Relaxed structures from a DFT study of a single Ru adatom on Ru(0001) with Sb in a quarter of its top layer

They can include metastable forms and reference structures, such as a clean host or a free molecule. Learned potentials proposed many of the starting structures, and made any amorphous part.

A clean slab (Ru60Sb4, net moment 7.3 μB), relaxed in r2SCAN+rVV10 with the first 32 atoms held:
64
Lattice="10.7864 0 0 5.3932 9.3413 0 0 0 21.9" pbc="T T F"
Ru 1.348 2.334 2
Ru 4.045 2.334 2
Ru 6.741 2.334 2
Ru 9.438 2.334 2
Ru 2.696 4.67 2
Ru 5.393 4.67 2
Ru 8.089 4.67 2
Ru 10.786 4.67 2
Ru 4.045 7.005 2
Ru 6.741 7.005 2
Ru 9.438 7.005 2
Ru 12.134 7.005 2
Ru 5.393 9.34 2
Ru 8.089 9.34 2
Ru 10.786 9.34 2
Ru 13.483 9.34 2
Ru 2.696 1.556 4.127
Ru 5.393 1.556 4.127
Ru 8.089 1.556 4.127
Ru 10.786 1.556 4.127
Ru 4.045 3.891 4.127
Ru 6.741 3.891 4.127
Ru 9.438 3.891 4.127
Ru 12.134 3.891 4.127
Ru 5.393 6.226 4.127
Ru 8.089 6.226 4.127
Ru 10.786 6.226 4.127
Ru 13.483 6.226 4.127
Ru 6.741 8.562 4.127
Ru 9.438 8.562 4.127
Ru 12.134 8.562 4.127
Ru 14.831 8.562 4.127
Ru 2.696 0.015 6.233
Ru 8.089 0.015 6.233
Ru 1.362 2.326 6.233
Ru 4.03 2.326 6.233
Ru 6.755 2.326 6.233
Ru 9.424 2.326 6.233
Ru 2.696 4.67 6.244
Ru 5.393 4.686 6.233
Ru 8.089 4.67 6.244
Ru 10.786 4.686 6.233
Ru 4.059 6.997 6.233
Ru 6.727 6.997 6.233
Ru 9.452 6.997 6.233
Ru 12.12 6.997 6.233
Ru 5.393 9.34 6.244
Ru 10.786 9.34 6.244
Ru 5.393 1.543 8.323
Ru 10.786 1.543 8.323
Ru 4.034 3.897 8.323
Ru 6.752 3.897 8.323
Ru 9.427 3.897 8.323
Ru 12.145 3.897 8.323
Ru 8.089 6.214 8.323
Ru 13.483 6.214 8.323
Ru 6.73 8.568 8.323
Ru 9.449 8.568 8.323
Ru 12.123 8.568 8.323
Ru 14.842 8.568 8.323
Sb 2.696 1.556 8.792
Sb 8.089 1.556 8.792
Sb 5.393 6.226 8.792
Sb 10.786 6.226 8.792

A clean slab (Ru60Sb4), relaxed in PBEsol with the first 32 atoms held:
64
Lattice="10.7644 0 0 5.3822 9.3222 0 0 0 21.8553" pbc="T T F"
Ru 1.345 2.329 1.996
Ru 4.036 2.329 1.996
Ru 6.727 2.329 1.996
Ru 9.418 2.329 1.996
Ru 2.691 4.66 1.996
Ru 5.382 4.66 1.996
Ru 8.073 4.66 1.996
Ru 10.764 4.66 1.996
Ru 4.036 6.991 1.996
Ru 6.727 6.991 1.996
Ru 9.418 6.991 1.996
Ru 12.11 6.991 1.996
Ru 5.382 9.321 1.996
Ru 8.073 9.321 1.996
Ru 10.764 9.321 1.996
Ru 13.455 9.321 1.996
Ru 2.691 1.552 4.118
Ru 5.382 1.552 4.118
Ru 8.073 1.552 4.118
Ru 10.764 1.552 4.118
Ru 4.036 3.883 4.118
Ru 6.727 3.883 4.118
Ru 9.418 3.883 4.118
Ru 12.11 3.883 4.118
Ru 5.382 6.214 4.118
Ru 8.073 6.214 4.118
Ru 10.764 6.214 4.118
Ru 13.455 6.214 4.118
Ru 6.727 8.544 4.118
Ru 9.418 8.544 4.118
Ru 12.11 8.544 4.118
Ru 14.801 8.544 4.118
Ru 2.691 0.013 6.223
Ru 8.073 0.013 6.223
Ru 1.358 2.322 6.223
Ru 4.024 2.322 6.223
Ru 6.74 2.322 6.223
Ru 9.406 2.322 6.223
Ru 2.691 4.66 6.231
Ru 5.382 4.675 6.223
Ru 8.073 4.66 6.231
Ru 10.764 4.675 6.223
Ru 4.049 6.983 6.223
Ru 6.715 6.983 6.223
Ru 9.431 6.983 6.223
Ru 12.097 6.983 6.223
Ru 5.382 9.321 6.231
Ru 10.764 9.321 6.231
Ru 5.382 1.546 8.304
Ru 10.764 1.546 8.304
Ru 4.03 3.887 8.304
Ru 6.733 3.887 8.304
Ru 9.413 3.887 8.304
Ru 12.115 3.887 8.304
Ru 8.073 6.207 8.304
Ru 13.455 6.207 8.304
Ru 6.721 8.548 8.304
Ru 9.424 8.548 8.304
Ru 12.104 8.548 8.304
Ru 14.807 8.548 8.304
Sb 2.691 1.552 8.75
Sb 8.073 1.552 8.75
Sb 5.382 6.214 8.75
Sb 10.764 6.214 8.75

A clean slab (Ru60Sb4), relaxed in RPBE with the first 32 atoms held:
64
Lattice="10.9376 0 0 5.4688 9.4723 0 0 0 22.207" pbc="T T F"
Ru 1.367 2.367 2.028
Ru 4.101 2.367 2.028
Ru 6.836 2.367 2.028
Ru 9.57 2.367 2.028
Ru 2.734 4.735 2.028
Ru 5.468 4.735 2.028
Ru 8.203 4.735 2.028
Ru 10.937 4.735 2.028
Ru 4.101 7.103 2.028
Ru 6.836 7.103 2.028
Ru 9.57 7.103 2.028
Ru 12.304 7.103 2.028
Ru 5.468 9.471 2.028
Ru 8.203 9.471 2.028
Ru 10.937 9.471 2.028
Ru 13.672 9.471 2.028
Ru 2.734 1.578 4.184
Ru 5.468 1.578 4.184
Ru 8.203 1.578 4.184
Ru 10.937 1.578 4.184
Ru 4.101 3.946 4.184
Ru 6.836 3.946 4.184
Ru 9.57 3.946 4.184
Ru 12.304 3.946 4.184
Ru 5.468 6.314 4.184
Ru 8.203 6.314 4.184
Ru 10.937 6.314 4.184
Ru 13.672 6.314 4.184
Ru 6.836 8.682 4.184
Ru 9.57 8.682 4.184
Ru 12.304 8.682 4.184
Ru 15.039 8.682 4.184
Ru 2.734 0.016 6.321
Ru 8.203 0.016 6.321
Ru 1.382 2.358 6.321
Ru 4.086 2.358 6.321
Ru 6.851 2.358 6.321
Ru 9.555 2.358 6.321
Ru 2.734 4.735 6.329
Ru 8.203 4.735 6.329
Ru 5.468 4.752 6.321
Ru 10.937 4.752 6.321
Ru 4.116 7.094 6.321
Ru 6.821 7.094 6.321
Ru 9.585 7.094 6.321
Ru 12.289 7.094 6.321
Ru 5.468 9.471 6.329
Ru 10.937 9.471 6.329
Ru 5.468 1.57 8.43
Ru 10.937 1.57 8.43
Ru 4.095 3.949 8.43
Ru 6.842 3.949 8.43
Ru 9.564 3.949 8.43
Ru 12.311 3.949 8.43
Ru 8.203 6.306 8.43
Ru 13.672 6.306 8.43
Ru 6.829 8.685 8.43
Ru 9.576 8.685 8.43
Ru 12.298 8.685 8.43
Ru 15.045 8.685 8.43
Sb 2.734 1.578 8.913
Sb 8.203 1.578 8.913
Sb 5.468 6.314 8.913
Sb 10.937 6.314 8.913
